Relaxed structures: amorphous SiO2/HfO2 with an oxide layer of 75% Ho and 25% Mo

Each slab has the added oxide between SiO2 below and HfO2 above. Learned potentials melted, quenched and relaxed it. DFT then relaxed only its middle, for up to 12 steps.

A slab (Hf24Ho6Mo2O111Si24), relaxed in r2SCAN:
167
Lattice="10.5 0 0 0 10.5 0 0 0 30" pbc="T T F"
O 6.931 1.698 5.431
O 6.355 4.455 5.66
O 7.755 9.486 5.655
O 8.863 3.273 5.78
O 6.727 7.056 5.93
O 9.401 7.14 6.018
Si 7.271 3.165 6.075
Si 6.895 0.259 6.232
O 5.298 10.439 6.235
O 0.881 2.665 6.268
O 4.234 6.1 6.345
Si 8.002 7.991 6.317
Si 5.842 5.8 6.476
O 1.516 6.285 6.484
O 3.029 1.208 6.853
Si 10.006 3.238 6.917
O 3.01 3.944 6.875
Si 10.464 6.344 7.024
Si 2.876 5.554 7.069
Si 2.219 2.569 7.187
Si 4.367 0.51 7.438
O 10.113 4.796 7.363
O 7.133 3.147 7.688
O 7.339 0.576 7.791
O 8.03 8.326 7.901
O 6.109 5.636 8.063
O 9.803 2.257 8.235
O 5.075 1.674 8.341
O 10.271 7.116 8.448
O 4.183 9.731 8.4
Si 6.678 1.872 8.558
O 2.779 5.827 8.668
O 1.797 2.549 8.767
Si 8.895 7.682 9.106
Si 0.412 1.996 9.388
Si 6.343 5.897 9.625
O 7.79 6.662 9.819
O 0.205 0.474 9.936
O 7.47 2.117 9.897
Si 3.492 5.589 10.119
Si 4.323 10.097 10.149
O 4.919 6.462 10.18
O 9.229 8.814 10.183
O 3.75 4.049 10.372
O 6.445 4.46 10.373
O 3.664 0.98 10.576
O 0.305 2.895 10.702
O 5.953 10.279 10.698
Si 9.734 10.132 10.917
Si 7.227 3.259 11.009
O 3.74 8.945 11.153
O 2.448 6.047 11.268
O 8.465 0.537 11.484
O 8.556 3.855 11.622
Si 6.851 0.556 11.8
Ho 3.993 2.651 11.837
Si 10.116 3.559 11.95
O 6.358 2.185 11.973
O 0.097 7.146 12.108
O 0.38 4.864 12.441
O 10.331 9.735 12.369
Si 1.538 6.345 12.553
Si 3.474 8.813 12.778
O 5.356 4.385 13.025
O 7.877 8.271 12.953
O 2.281 7.781 13.061
O 10.044 2.656 13.295
Mo 9.556 8.007 13.324
O 6.88 0.14 13.374
O 3.071 10.261 13.432
O 2.775 2.343 13.571
O 4.847 8.399 13.568
Ho 9.462 0.701 13.946
O 1.743 5.65 14.1
Si 2.496 0.981 14.341
O 9.437 6.55 14.396
O 7.902 4.32 14.5
Mo 6.14 4.161 14.559
Hf 6.345 9.118 14.586
Ho 10.131 4.455 14.657
O 0.959 0.748 14.839
O 9.906 9.04 14.784
O 5.737 2.477 15.057
O 5.486 5.326 15.689
Si 2.104 5.819 15.676
O 8.573 1.232 15.791
O 3.188 0.919 15.879
O 7.488 8.155 15.888
O 3.244 6.815 16.134
O 5.763 10.186 16.193
O 2.562 4.378 16.348
O 0.551 5.809 16.32
Ho 9.581 7.532 16.485
Hf 4.94 1.503 16.631
O 10.049 3.249 16.581
Ho 1.134 0.403 17.043
Si 8.906 2.142 17.07
Hf 4.2 5.447 17.437
O 4.979 3.505 17.535
O 0.549 8.79 17.521
O 7.625 2.811 17.803
Hf 1.007 4.151 17.917
Ho 6.759 8.692 17.942
O 1.753 2.198 18.012
O 5.534 6.82 18.085
O 9.671 1.151 18.151
O 2.191 5.985 18.413
O 8.597 7.362 18.382
O 5.352 1.225 18.541
O 9.938 4.819 18.917
O 2.128 10.325 19.117
Hf 6.245 3.309 19.161
Hf 1.073 8.633 19.398
O 7.459 10.178 19.447
O 4.401 4.972 19.614
O 5.252 8.916 19.631
O 7.127 4.987 19.747
O 1.844 3.783 19.831
Hf 8.883 6.129 19.935
Hf 2.072 1.707 19.971
Hf 9.05 0.716 20.114
Hf 5.516 6.722 20.113
Hf 5.632 0.238 20.227
O 10.133 9.589 20.154
Hf 2.449 5.576 20.303
O 0.474 6.951 20.512
O 7.149 1.971 20.575
O 3.951 1.784 20.671
O 0.198 1.853 20.694
O 3.623 7.219 20.717
O 7.318 7.356 20.721
O 2.027 0.694 22.311
O 5.529 0.695 22.31
O 9.025 0.688 22.308
O 2.021 5.943 22.309
O 5.527 5.945 22.306
O 9.03 5.938 22.307
O 2.027 3.219 22.499
O 5.527 3.221 22.497
O 9.027 3.214 22.503
O 2.027 8.469 22.5
O 5.526 8.471 22.498
O 9.028 8.465 22.5
Hf 0.277 2.1 22.791
Hf 3.777 2.104 22.792
Hf 7.276 2.101 22.793
Hf 0.276 7.349 22.793
Hf 3.775 7.355 22.789
Hf 7.276 7.352 22.787
Hf 2.026 4.687 23.891
Hf 5.527 4.688 23.888
Hf 9.027 4.686 23.891
Hf 2.027 9.936 23.892
Hf 5.528 9.937 23.891
Hf 9.027 9.934 23.891
O 0.275 0.726 24.263
O 3.777 0.728 24.262
O 7.277 0.728 24.267
O 0.278 3.535 24.317
O 3.777 3.538 24.317
O 7.274 3.538 24.317
O 0.274 5.976 24.267
O 3.775 5.979 24.259
O 7.276 5.979 24.259
O 0.277 8.785 24.319
O 3.778 8.787 24.319
O 7.276 8.786 24.314

A slab (Hf24Ho6Mo2O111Si24), relaxed in r2SCAN:
167
Lattice="10.5 0 0 0 10.5 0 0 0 30" pbc="T T F"
O 0.493 5.216 5.356
O 2.573 7.153 5.544
O 10.473 7.84 5.799
O 10.097 2.412 5.96
Si 1.056 6.641 5.981
O 5.292 7.533 6.064
O 3.752 9.564 6.096
O 7.954 8.522 6.209
Si 0.107 3.94 6.348
O 7.368 5.939 6.424
Si 3.743 7.962 6.396
O 5.491 1.182 6.562
Si 6.806 7.455 6.679
O 10.063 10.273 6.686
O 2.925 1.389 6.835
Si 9.496 8.738 6.751
Si 4.159 0.345 6.988
O 8.011 1.134 7.096
Si 9.605 1.288 7.068
O 1.523 3.655 7.052
O 6.892 3.44 7.216
O 9.396 4.462 7.286
Si 7.82 4.749 7.449
Si 6.64 1.864 7.493
O 1.114 6.364 7.574
Si 2.595 2.684 7.726
O 3.906 3.559 8.045
O 3.295 7.754 7.96
O 6.683 7.696 8.291
O 9.544 8.254 8.312
O 5.128 5.672 8.513
O 4.412 10.347 8.524
O 10.08 1.79 8.562
Si 2.109 6.927 8.706
O 7.615 5.301 8.967
O 6.284 1.548 9.059
O 2.072 2.208 9.162
Si 4.027 4.717 9.166
Si 6.416 6.373 9.176
O 2.718 5.61 9.448
O 1.199 7.782 9.698
Si 5.159 0.61 9.762
Si 0.601 2.027 9.808
Si 10.089 7.987 9.813
O 4.685 4.127 10.522
O 9.428 6.757 10.641
O 4.274 1.592 10.717
O 0.063 3.261 10.707
O 6.123 6.773 10.689
O 0.814 0.815 10.822
O 9.805 9.266 10.761
O 5.796 9.998 10.761
Si 4.741 2.891 11.583
Si 0.449 9.993 11.647
O 1.73 9.091 11.921
Si 9.751 3.302 12.13
O 8.892 4.684 12.128
O 2.351 5.806 12.102
O 8.684 2.068 12.18
Si 9.119 6.261 12.155
O 6.166 2.535 12.267
Si 6.19 6.866 12.276
Si 5.745 9.92 12.385
O 7.72 6.877 12.739
O 3.826 3.487 12.806
O 5.57 8.299 12.805
O 7.103 0.077 13.003
O 5.287 5.731 12.997
O 4.448 0.022 13.062
Si 7.359 1.758 13.066
O 10.339 10.411 13.113
Mo 3.403 5.317 13.327
O 10.227 6.685 13.258
O 0.188 3.289 13.426
Ho 3.044 8.979 13.46
O 3.451 6.969 14.323
O 2.096 0.601 14.464
O 7.482 1.962 14.648
Si 0.541 10.466 14.552
O 2.527 4.567 14.779
O 1.092 8.938 14.964
Hf 10.342 7.344 15.088
O 8.873 8.474 15.293
Ho 0.54 3.648 15.423
Ho 7.995 10.45 15.518
O 10.132 0.763 15.566
O 3.77 9.515 15.662
Ho 5.064 7.543 15.824
O 4.583 1.745 15.87
Mo 3.209 0.654 16.007
O 0.389 5.709 16.183
O 6.391 9.122 16.231
Ho 4.048 3.908 16.271
O 5.531 5.514 16.323
O 2.038 2.258 16.373
O 2.54 0.182 17.695
O 7.835 0.3 17.81
O 2.559 4.294 17.82
O 10.481 3.699 17.924
O 7.683 3.962 17.964
O 2.339 7.411 17.979
O 5.001 7.554 18
O 5.162 0.283 18.119
O 7.527 7.271 18.071
O 10.321 7.535 18.058
O 0.098 0.336 18.225
O 5.069 3.772 18.167
Hf 1.133 5.746 18.228
Hf 1.145 2.067 18.323
Ho 6.495 2.078 18.308
Hf 6.448 5.541 18.283
Hf 6.467 9.128 18.278
Hf 1.143 9.056 18.485
O 2.7 2.139 19.535
Hf 9.044 3.864 19.526
Hf 3.922 0.38 19.64
Hf 9.059 0.361 19.59
Hf 3.723 3.988 19.64
Hf 8.94 7.33 19.58
Hf 3.751 7.41 19.587
O 8.005 2.086 19.805
O 7.93 9.147 19.772
O 2.634 9.199 19.813
O 7.896 5.564 19.879
O 10.417 5.599 19.895
O 2.589 5.7 19.866
O 10.496 2.163 20.045
O 5.156 5.659 19.951
O 5.16 2.067 20.105
O 5.181 9.106 20.062
O 10.442 9.082 20.092
O 4.041 0.372 21.715
O 9.291 0.369 21.71
O 4.041 3.876 21.717
O 9.293 3.87 21.706
O 4.04 7.372 21.717
O 9.29 7.369 21.707
O 1.321 0.368 21.914
O 6.571 0.368 21.901
O 1.322 3.867 21.911
O 6.571 3.868 21.902
O 1.321 7.37 21.912
O 6.568 7.366 21.909
Hf 0.208 2.118 22.196
Hf 5.456 2.118 22.192
Hf 0.209 5.618 22.192
Hf 5.454 5.616 22.2
Hf 0.207 9.117 22.195
Hf 5.456 9.118 22.194
Hf 2.795 0.368 23.302
Hf 8.042 0.366 23.293
Hf 2.793 3.868 23.303
Hf 8.044 3.865 23.291
Hf 2.793 7.368 23.304
Hf 8.045 7.365 23.293
O 1.648 2.118 23.728
O 4.091 2.121 23.669
O 6.898 2.116 23.715
O 9.339 2.121 23.667
O 1.648 5.619 23.723
O 4.091 5.619 23.678
O 6.899 5.614 23.721
O 9.34 5.615 23.664
O 1.649 9.119 23.727
O 4.093 9.121 23.673
O 6.899 9.119 23.716
O 9.34 9.114 23.667

A slab (Hf24Ho6Mo2O111Si24), relaxed in r2SCAN:
167
Lattice="10.5 0 0 0 10.5 0 0 0 30" pbc="T T F"
O 1.396 0.926 5.424
O 4.021 1.155 5.466
O 2.792 8.955 5.471
O 6.609 2.054 5.62
O 0.823 3.657 5.73
Si 2.76 0.124 5.885
O 9.337 1.757 5.872
O 4.261 6.503 5.921
O 4.731 3.863 5.995
Si 0.438 2.083 6.114
Si 5.057 2.26 6.152
O 1.676 6.366 6.319
Si 2.963 7.455 6.302
O 9.622 5.495 6.531
Si 7.914 2.068 6.625
Si 0.707 5.04 6.668
Si 5.08 5.308 6.72
O 6.716 5.609 6.732
O 8.079 3.522 7.329
Si 8.201 5.135 7.301
O 2.84 0.066 7.504
O 0.707 1.94 7.696
O 7.493 1.018 7.815
O 5.08 1.998 7.765
O 3.342 8.028 7.779
O 5.368 9.921 8.079
O 1.086 4.467 8.18
O 4.499 5.243 8.249
Si 3.788 9.513 8.272
Si 6.01 0.874 8.494
O 8.447 5.785 8.758
Si 0.792 3.009 8.899
O 9.158 8.162 9.598
O 9.944 3.306 9.762
Si 4.534 5.107 9.83
O 1.812 2.307 9.943
O 3.821 9.325 9.895
O 0.715 9.719 9.939
Si 8.628 6.709 10.047
O 5.942 1.375 10.081
O 5.865 4.166 10.052
O 4.414 6.65 10.339
O 3.302 4.417 10.608
Si 9.705 9.338 10.559
O 7.171 6.798 10.744
Si 6.301 2.825 10.85
Si 4.042 8.083 10.945
O 8.497 10.242 11.005
O 7.864 2.642 11.102
O 9.744 6.173 11.058
Si 9.433 2.904 11.252
Si 1.525 9.403 11.362
Si 1.535 1.774 11.465
O 10.423 1.685 11.702
O 2.585 8.202 11.672
O 2.187 0.325 11.751
O 5.352 8.28 11.944
O 0.066 8.878 11.998
Si 2.662 4.387 12.115
O 1.396 5.359 12.222
Si 6.593 7.093 12.233
O 5.613 3.019 12.298
O 2.216 2.859 12.434
O 9.611 4.028 12.4
Si 10.29 5.513 12.432
Ho 6.969 10.052 12.54
O 6.168 5.666 12.849
O 7.586 8.027 13.062
O 3.804 4.768 13.163
Si 5.358 4.301 13.324
O 9.891 6.353 13.738
O 1.357 10.009 14.133
Ho 10.01 8.684 14.201
O 8.485 10.27 14.2
O 5.961 0.221 14.349
O 5.685 3.814 14.79
Si 7.286 0.079 15.292
O 0.795 2.021 15.34
O 1.715 5.382 15.54
Mo 1.738 0.296 15.675
O 4.723 6.505 15.724
O 3.104 1.656 15.803
O 7.501 1.576 15.901
O 0.46 7.81 15.855
Ho 10.039 5.912 15.965
Hf 1.94 3.525 16.235
Ho 5.245 1.947 16.288
O 2.914 9.643 16.399
O 7.205 4.975 16.463
Mo 5.408 5.139 16.517
O 7.17 9.529 16.482
O 3.988 3.958 16.588
O 0.198 10.43 16.605
Ho 9.474 1.952 16.662
O 10.397 3.963 16.658
Ho 2.496 7.239 16.66
O 6.001 2.974 18.017
O 4.348 7.919 18.064
O 5.272 0.387 18.212
O 1.709 3.174 18.181
O 1.463 5.971 18.202
O 5.494 5.608 18.292
O 8.98 5.783 18.347
O 8.912 0.62 18.362
O 1.777 8.51 18.398
O 8.932 8.596 18.412
O 1.885 0.527 18.547
O 8.914 3.202 18.456
Hf 7.237 9.776 18.516
Hf 3.514 9.693 18.745
Hf 0.155 4.435 18.818
Hf 7.274 4.422 18.786
Hf 0.123 9.706 18.811
O 6.825 8.203 19.681
Hf 5.041 7.043 19.841
Hf 5.393 1.892 19.863
Hf 2.075 1.998 19.937
O 3.777 2.98 19.908
Hf 8.801 7.149 19.883
Hf 8.883 1.853 20.038
Hf 1.827 7.073 19.967
O 0.199 2.972 20.227
O 0.077 8.228 20.227
O 7.146 0.456 20.269
O 7.127 3.042 20.281
O 7.152 5.753 20.338
O 3.531 8.4 20.326
O 10.479 0.423 20.408
O 3.702 0.505 20.375
O 0.092 5.72 20.412
O 3.505 5.831 20.369
O 1.839 1.637 22.046
O 5.349 1.637 22.048
O 8.839 1.637 22.049
O 1.843 6.888 22.045
O 5.347 6.886 22.047
O 8.841 6.887 22.047
O 1.843 4.357 22.235
O 5.346 4.356 22.237
O 8.848 4.357 22.239
O 1.839 9.608 22.249
O 5.343 9.607 22.246
O 8.837 9.606 22.247
Hf 0.088 0.22 22.532
Hf 3.591 0.219 22.53
Hf 7.091 0.224 22.535
Hf 0.095 5.471 22.525
Hf 3.595 5.471 22.523
Hf 7.096 5.473 22.523
Hf 1.841 2.884 23.629
Hf 5.343 2.885 23.63
Hf 8.843 2.885 23.632
Hf 1.84 8.13 23.635
Hf 5.342 8.132 23.635
Hf 8.838 8.131 23.636
O 0.089 1.585 24.005
O 3.591 1.585 24.002
O 7.092 1.589 24.011
O 3.592 4.027 24.048
O 7.094 4.031 24.05
O 0.092 6.834 24.003
O 3.591 6.832 24.001
O 7.092 6.834 24.005
O 0.096 4.029 24.054
O 0.087 9.275 24.059
O 3.591 9.274 24.058
O 7.088 9.278 24.064

A slab (Hf24Ho6Mo2O111Si24), relaxed in r2SCAN:
167
Lattice="10.5 0 0 0 10.5 0 0 0 30" pbc="T T F"
O 1.267 0.123 5.409
O 0.49 7.967 5.513
O 6.557 0.323 5.603
O 2.345 2.781 5.581
O 9.202 10.196 5.65
O 3.813 0.568 5.721
O 9.549 5.747 5.902
Si 2.338 1.19 6.038
O 5.148 8.707 6.01
Si 0.176 9.542 5.981
O 1.743 5.409 6.066
O 7.135 4.186 6.227
O 4.388 4.452 6.294
Si 0.481 6.482 6.299
O 7.004 6.656 6.323
Si 5.132 10.328 6.266
Si 2.765 4.144 6.436
Si 7.849 10.387 6.534
Si 8.097 5.47 6.603
Si 6.256 7.944 6.941
Si 5.749 4.013 7.117
O 7.51 8.94 7.205
O 1.971 1.234 7.622
O 0.181 9.492 7.595
O 5.652 2.505 7.671
O 7.8 0.941 7.796
O 5.297 0.058 7.892
O 0.517 6.892 7.873
O 2.685 3.723 8.006
O 8.501 5.274 8.178
O 5.387 7.601 8.272
Si 6.307 1.23 8.443
O 5.978 4.854 8.508
Si 0.326 8.301 8.664
Si 2.272 2.344 8.752
Si 7.384 4.96 9.305
O 3.563 1.719 9.522
O 9.527 8.325 9.64
O 1.626 8.588 9.622
Si 5.779 7.262 9.8
O 1.245 2.852 9.95
O 6.147 1.488 10.052
O 7.182 6.387 10.112
O 7.837 3.924 10.436
O 6.058 8.728 10.414
O 4.66 6.368 10.494
Si 4.673 2.114 10.602
O 4.911 3.685 10.666
O 10.488 5.173 10.748
O 2.632 4.919 10.824
O 9.163 0.119 11.047
Si 1.209 4.18 11.005
Si 9.401 9.057 11.116
Si 1.743 8.875 11.214
Si 4.166 5.024 11.253
O 2.118 10.434 11.522
Ho 8.09 1.883 11.707
Ho 8.735 5.51 11.83
O 2.945 8.021 11.893
O 8.165 8.249 11.903
O 0.285 8.59 11.876
Si 6.645 8.92 11.919
O 4.211 1.492 12.031
O 6.709 10.458 12.314
O 1.203 3.833 12.622
Si 2.992 0.592 12.701
O 9.206 3.459 12.797
O 4.57 5.033 12.801
O 5.567 8.011 12.773
O 6.6 2.63 13.091
Si 4.004 8.282 13.096
O 3.941 9.904 13.412
Si 10.47 3.922 13.728
O 7.507 5.704 13.776
O 2.303 1.32 13.898
Ho 5.771 0.842 14.069
Hf 5.912 4.22 14.091
O 9.976 5.548 14.062
O 8.671 0.289 14.252
O 3.417 7.47 14.354
O 8.985 7.952 14.647
Si 8.665 6.32 14.788
O 4.661 2.749 14.955
O 6.52 9.156 14.962
O 0.447 3.241 15.066
O 5.237 5.873 15.345
Mo 8.177 9.534 15.31
Ho 2.465 2.649 15.524
O 6.824 3.823 15.941
O 6.676 0.915 16.019
O 2.737 4.968 16.003
Mo 3.518 6.539 15.969
O 8.217 6.251 16.343
Hf 5.638 2.332 16.885
O 2.487 7.633 16.899
Hf 6.341 5.471 17.027
O 8.731 9.692 17.061
O 3.664 1.57 17.202
O 4.649 6.818 17.508
O 5.081 4.104 17.817
O 6.728 1.996 18.611
Ho 8.509 7.739 18.715
O 1.675 2.369 18.78
O 7.161 6.007 18.768
O 6.879 9.218 18.783
O 1.77 9.369 18.774
Hf 8.101 0.444 18.865
Hf 2.902 0.676 18.987
O 2.325 5.876 19.01
Hf 3.193 7.746 18.979
Ho 3.288 3.903 19.099
O 4.208 9.614 19.384
O 9.464 1.651 19.538
O 10.291 7.302 19.797
O 9.304 9.58 19.774
O 4.19 1.851 19.938
O 10.151 4.339 20.05
O 4.796 7.284 20.2
Hf 0.459 2.567 20.372
Hf 0.893 5.768 20.44
Hf 5.865 9.096 20.432
Hf 0.631 9.197 20.41
Hf 6.01 2.522 20.467
O 4.858 4.282 20.487
Hf 6.188 5.767 20.497
O 6.955 0.542 20.784
O 1.684 0.56 20.798
O 7.291 7.593 20.921
O 2.081 7.7 20.891
O 2.042 4.029 20.971
O 7.306 4.053 20.963
O 0.802 2.333 22.562
O 6.048 2.339 22.567
O 0.793 5.837 22.565
O 6.045 5.833 22.552
O 0.795 9.328 22.567
O 6.048 9.329 22.56
O 3.326 2.332 22.761
O 8.575 2.336 22.755
O 3.319 5.833 22.754
O 8.572 5.836 22.764
O 3.323 9.331 22.755
O 8.574 9.337 22.768
Hf 2.211 0.582 23.046
Hf 2.209 4.082 23.045
Hf 7.458 4.086 23.045
Hf 2.205 7.583 23.049
Hf 7.46 7.585 23.046
Hf 7.462 0.586 23.051
Hf 4.794 2.333 24.15
Hf 10.045 2.335 24.144
Hf 4.796 5.832 24.137
Hf 4.794 9.33 24.143
Hf 10.043 5.834 24.153
Hf 10.046 9.334 24.154
O 0.839 0.584 24.517
O 6.087 0.582 24.518
O 0.838 4.086 24.517
O 6.088 4.089 24.517
O 0.837 7.585 24.527
O 6.087 7.579 24.513
O 3.648 0.581 24.573
O 8.899 0.591 24.579
O 3.647 4.084 24.571
O 8.897 4.083 24.574
O 3.647 7.582 24.57
O 8.896 7.585 24.579

A slab (Hf24Ho6Mo2O111Si24), relaxed in r2SCAN:
167
Lattice="10.5 0 0 0 10.5 0 0 0 30" pbc="T T F"
O 7.506 3.908 5.391
O 5.923 6.235 5.581
O 10.264 2.8 5.668
Si 8.931 3.667 6.177
O 4.933 3.802 6.224
Si 6.281 4.722 6.152
O 3.517 6.931 6.21
O 5.306 8.948 6.223
O 1.143 0.468 6.299
O 2.437 2.69 6.305
Si 5.055 7.336 6.446
O 4.754 1.205 6.516
O 9.44 5.187 6.487
Si 0.943 2.064 6.584
O 1.452 8.335 6.705
Si 3.985 2.627 6.853
O 1.377 5.684 7.03
Si 2.263 7.018 7.213
Si 4.836 10.209 7.181
Si 1.723 9.815 7.283
O 8.547 2.899 7.56
O 6.855 5.044 7.641
O 3.308 9.922 7.609
Si 10.419 5.594 7.708
O 5.298 7.05 8.034
O 0.447 2.175 8.153
O 3.798 2.827 8.458
O 10.167 6.987 8.485
O 5.816 10.239 8.487
Si 6.586 6.3 8.626
Si 9.658 3 8.739
O 7.691 7.498 8.691
O 1.031 9.946 8.705
O 2.628 7.058 8.793
O 10.247 4.505 8.891
Si 9.035 7.351 9.566
Si 6.057 0.057 10.032
Si 4.213 2.513 10.011
O 6.163 5.964 10.126
O 9.449 8.78 10.117
Si 0.372 9.55 10.105
O 9.139 2.57 10.189
O 7.577 0.563 10.263
O 5.516 3.45 10.295
O 4.831 1.06 10.361
Si 2.479 7.347 10.404
O 8.883 6.235 10.701
O 10.352 0.4 10.82
O 1.483 8.589 10.777
Si 8.922 1.152 10.939
O 2.946 2.709 11.004
O 5.903 9.277 10.988
Si 5.922 4.756 11.12
O 2.062 5.991 11.137
O 3.845 7.72 11.272
O 7.281 4.595 12.013
Si 4.866 8.693 12.078
O 4.788 4.953 12.234
Si 8.58 5.658 12.187
O 8.677 1.319 12.537
Si 2.549 2.523 12.607
O 9.794 4.886 12.826
Hf 2.952 5.603 12.88
O 1.371 1.499 12.97
O 4.183 9.831 12.975
O 8.158 6.952 13.075
O 5.723 7.775 13.118
O 1.983 3.957 13.16
O 3.968 2.24 13.37
Si 7.87 0.64 13.818
O 6.437 1.366 13.828
Si 7.172 7.952 13.843
O 7.665 9.517 13.755
O 0.122 8.78 13.858
Ho 5.739 3.674 14.006
O 2.057 6.964 14.007
Ho 9.703 3.397 14.282
Hf 4.568 0.565 14.477
Ho 0.867 0.23 14.575
O 7.685 4.183 14.743
O 4.16 5.128 14.702
O 8.868 1.123 15.004
Mo 0.675 7.615 15.086
O 2.836 0.423 15.376
O 7.014 7.469 15.407
O 9.641 6.931 15.569
O 5.198 2.427 15.843
O 0.543 1.79 16.023
O 5.227 9.813 15.99
O 9.896 4.231 16.236
O 1.293 8.878 16.206
O 1.456 6.061 16.294
Hf 3.4 5.565 16.442
Ho 8.081 5.49 16.494
O 4.141 7.434 16.781
O 2.275 3.61 16.921
Hf 5.92 8.191 16.966
Ho 9.014 1.839 17.216
Ho 3.198 9.739 17.231
Si 1.44 2.268 17.283
O 7.34 3.464 17.352
O 4.729 4.417 17.528
Mo 5.741 2.566 17.575
Hf 0.625 4.865 17.744
O 4.651 1.079 18.039
O 7.036 1.167 18.001
O 2.084 1.008 18.073
O 6.63 6.624 18.096
O 9.546 0.018 18.165
O 0.271 2.884 18.3
O 9.511 5.878 18.273
O 2.536 5.743 18.605
O 5.871 9.051 18.92
O 2.92 8.804 19.186
O 5.507 2.983 19.449
Hf 4.03 4.401 19.414
Hf 6.037 0.465 19.658
O 2.668 3.126 19.849
O 0.374 8.173 19.898
Hf 9.585 9.873 19.931
Hf 6.44 7.218 20.024
O 8.219 8.223 19.993
Hf 2.491 1.221 20.108
Hf 9.53 6.622 20.134
Hf 2.26 7.244 20.067
O 4.414 6.089 20.465
O 7.813 0.299 20.563
O 0.751 0.393 20.613
O 4.251 0.436 20.618
O 0.785 5.711 20.567
O 7.701 5.769 20.586
O 2.534 7.01 22.235
O 6.031 7.014 22.235
O 9.538 7.011 22.238
O 2.535 1.763 22.251
O 6.036 1.767 22.251
O 9.536 1.762 22.253
O 2.535 4.481 22.436
O 6.037 4.486 22.438
O 9.539 4.481 22.434
O 2.534 9.736 22.443
O 6.036 9.739 22.446
O 9.534 9.735 22.442
Hf 0.785 0.35 22.734
Hf 4.285 0.35 22.733
Hf 7.786 0.351 22.736
Hf 0.787 5.598 22.717
Hf 4.285 5.597 22.717
Hf 7.788 5.597 22.715
Hf 2.536 3.013 23.834
Hf 6.037 3.015 23.833
Hf 9.538 3.015 23.833
Hf 2.534 8.256 23.824
Hf 6.034 8.257 23.824
Hf 9.535 8.259 23.826
O 0.788 1.716 24.21
O 4.286 1.715 24.209
O 7.786 1.718 24.21
O 4.285 4.158 24.25
O 7.789 4.16 24.248
O 0.788 6.961 24.194
O 4.284 6.96 24.192
O 7.783 6.963 24.188
O 0.785 4.16 24.252
O 0.783 9.403 24.256
O 4.283 9.401 24.254
O 7.786 9.403 24.257
